Relaxed surfaces of Sc2RhIn (P4/mmm)

Miller indices refer to the conventional cell with roughly a = 3.3 Å, c = 7.5 Å. A slab's termination, or an adsorbate's site, needn't be the most stable one. Unless it was free, the lattice is the bulk crystal's, which may come from another functional.

A (001) slab (2 In, 2 Rh and 4 Sc atoms), relaxed in RPBE with the first 4 atoms held:
8
Lattice="3.266 0 0 0 3.266 0 0 0 28.0683" pbc="T T F"
In 1.633 1.633 6.281
Sc 0 0 8.448
Rh 1.633 1.633 10.048
Sc 0 0 11.672
In 1.633 1.633 13.87
Sc 0 0 16.06
Rh 1.633 1.633 17.788
Sc 0 0 19.237

A (001) slab with O added as an adsorbate (8 In, 1 O, 8 Rh and 16 Sc atoms), relaxed in RPBE with the first 16 atoms held:
33
Lattice="6.532 0 0 0 6.532 0 0 0 28.0683" pbc="T T F"
In 1.633 1.633 6.281
In 4.899 1.633 6.281
In 1.633 4.899 6.281
In 4.899 4.899 6.281
Sc 0 0 8.448
Sc 3.266 0 8.448
Sc 0 3.266 8.448
Sc 3.266 3.266 8.448
Rh 1.633 1.633 10.048
Rh 4.899 1.633 10.048
Rh 1.633 4.899 10.048
Rh 4.899 4.899 10.048
Sc 0 0 11.672
Sc 3.266 0 11.672
Sc 0 3.266 11.672
Sc 3.266 3.266 11.672
In 4.921 1.594 13.823
In 1.594 4.921 13.823
In 4.938 4.938 13.801
In 1.603 1.603 13.888
Sc 3.314 3.314 15.869
Sc 6.488 3.266 15.978
Sc 3.266 6.488 15.978
Sc 6.51 6.51 16.165
Rh 1.752 1.752 17.216
Rh 4.813 4.813 17.582
Rh 4.795 1.488 17.774
Rh 1.488 4.795 17.774
Sc 3.389 3.389 19.071
Sc 2.587 0.213 19.224
Sc 0.213 2.587 19.224
Sc 6.109 6.109 19.457
O 0.902 0.902 20.221

A (001) slab with O added as an adsorbate (8 In, 1 O, 8 Rh and 16 Sc atoms), relaxed in RPBE with the first 16 atoms held:
33
Lattice="6.532 0 0 0 6.532 0 0 0 28.0683" pbc="T T F"
In 1.633 1.633 6.281
In 4.899 1.633 6.281
In 1.633 4.899 6.281
In 4.899 4.899 6.281
Sc 0 0 8.448
Sc 3.266 0 8.448
Sc 0 3.266 8.448
Sc 3.266 3.266 8.448
Rh 1.633 1.633 10.048
Rh 4.899 1.633 10.048
Rh 1.633 4.899 10.048
Rh 4.899 4.899 10.048
Sc 0 0 11.672
Sc 3.266 0 11.672
Sc 0 3.266 11.672
Sc 3.266 3.266 11.672
In 4.899 1.633 13.817
In 1.633 4.899 13.817
In 4.899 4.899 13.774
In 1.633 1.633 13.879
Sc 3.313 3.313 15.972
Sc 6.485 3.313 15.972
Sc 3.313 6.485 15.972
Sc 6.485 6.485 15.972
Rh 1.633 1.633 17.104
Rh 4.899 1.633 17.754
Rh 1.633 4.899 17.754
Rh 4.899 4.899 17.818
Sc 0.084 0.084 19.182
Sc 3.182 0.084 19.182
Sc 0.084 3.182 19.182
Sc 3.182 3.182 19.182
O 1.633 1.633 19.743

A (001) slab (8 In, 8 Rh and 16 Sc atoms), relaxed in RPBE with the first 16 atoms held:
32
Lattice="6.532 0 0 0 6.532 0 0 0 28.0683" pbc="T T F"
In 1.633 1.633 6.281
In 4.899 1.633 6.281
In 1.633 4.899 6.281
In 4.899 4.899 6.281
Sc 0 0 8.448
Sc 3.266 0 8.448
Sc 0 3.266 8.448
Sc 3.266 3.266 8.448
Rh 1.633 1.633 10.048
Rh 4.899 1.633 10.048
Rh 1.633 4.899 10.048
Rh 4.899 4.899 10.048
Sc 0 0 11.672
Sc 3.266 0 11.672
Sc 0 3.266 11.672
Sc 3.266 3.266 11.672
In 1.634 1.634 13.842
In 4.899 1.634 13.84
In 1.634 4.899 13.84
In 4.9 4.9 13.839
Sc 0 0 16.004
Sc 3.268 0.001 16.004
Sc 0.001 3.268 16.004
Sc 3.268 3.268 16.004
Rh 1.636 1.636 17.7
Rh 4.902 1.635 17.718
Rh 1.635 4.902 17.718
Rh 4.901 4.901 17.732
Sc 0.003 0.003 19.158
Sc 3.268 0.003 19.158
Sc 0.003 3.268 19.158
Sc 3.269 3.269 19.158

A (001) slab with O2H added as an adsorbate (1 H, 8 In, 2 O, 8 Rh and 16 Sc atoms), relaxed in RPBE with the first 16 atoms held:
35
Lattice="6.532 0 0 0 6.532 0 0 0 28.0683" pbc="T T F"
Sc 0 0 6.307
Sc 3.266 0 6.307
Sc 0 3.266 6.307
Sc 3.266 3.266 6.307
Rh 1.633 1.633 7.756
Rh 4.899 1.633 7.756
Rh 1.633 4.899 7.756
Rh 4.899 4.899 7.756
Sc 0 0 9.483
Sc 3.266 0 9.483
Sc 0 3.266 9.483
Sc 3.266 3.266 9.483
In 1.633 1.633 11.672
In 4.899 1.633 11.672
In 1.633 4.899 11.672
In 4.899 4.899 11.672
Sc 3.292 0 13.824
Sc 6.506 0 13.832
Sc 6.506 3.266 13.846
Sc 3.292 3.266 13.851
Rh 1.632 1.641 15.336
Rh 1.632 4.891 15.336
Rh 4.899 1.647 15.579
Rh 4.899 4.885 15.579
Sc 0.052 0 17.017
Sc 3.221 0 17.003
Sc 0.038 3.266 17.068
Sc 3.219 3.266 17.083
In 4.9 1.606 19.116
In 4.9 4.926 19.116
In 1.639 1.619 19.299
In 1.639 4.913 19.299
O 1.453 0 20.945
O 2.495 0 22.025
H 1.905 0 22.802

A (001) slab with O2H added as an adsorbate (1 H, 8 In, 2 O, 8 Rh and 16 Sc atoms), relaxed in RPBE with the first 16 atoms held:
35
Lattice="6.532 0 0 0 6.532 0 0 0 28.0683" pbc="T T F"
Sc 0 0 6.307
Sc 3.266 0 6.307
Sc 0 3.266 6.307
Sc 3.266 3.266 6.307
Rh 1.633 1.633 7.756
Rh 4.899 1.633 7.756
Rh 1.633 4.899 7.756
Rh 4.899 4.899 7.756
Sc 0 0 9.483
Sc 3.266 0 9.483
Sc 0 3.266 9.483
Sc 3.266 3.266 9.483
In 1.633 1.633 11.672
In 4.899 1.633 11.672
In 1.633 4.899 11.672
In 4.899 4.899 11.672
Sc 3.291 3.276 13.832
Sc 6.506 3.276 13.833
Sc 3.292 6.522 13.842
Sc 6.506 6.522 13.84
Rh 1.632 1.631 15.283
Rh 1.632 4.906 15.387
Rh 4.899 1.627 15.531
Rh 4.898 4.902 15.616
Sc 0.042 0.015 17.048
Sc 0.047 3.246 17.029
Sc 3.214 3.246 17.027
Sc 3.221 0.015 17.054
In 4.893 1.639 19.103
In 4.895 4.885 19.11
In 1.632 4.879 19.221
In 1.625 1.609 19.329
O 1.71 2.194 21.416
O 1.71 3.681 21.509
H 0.868 3.821 21.987
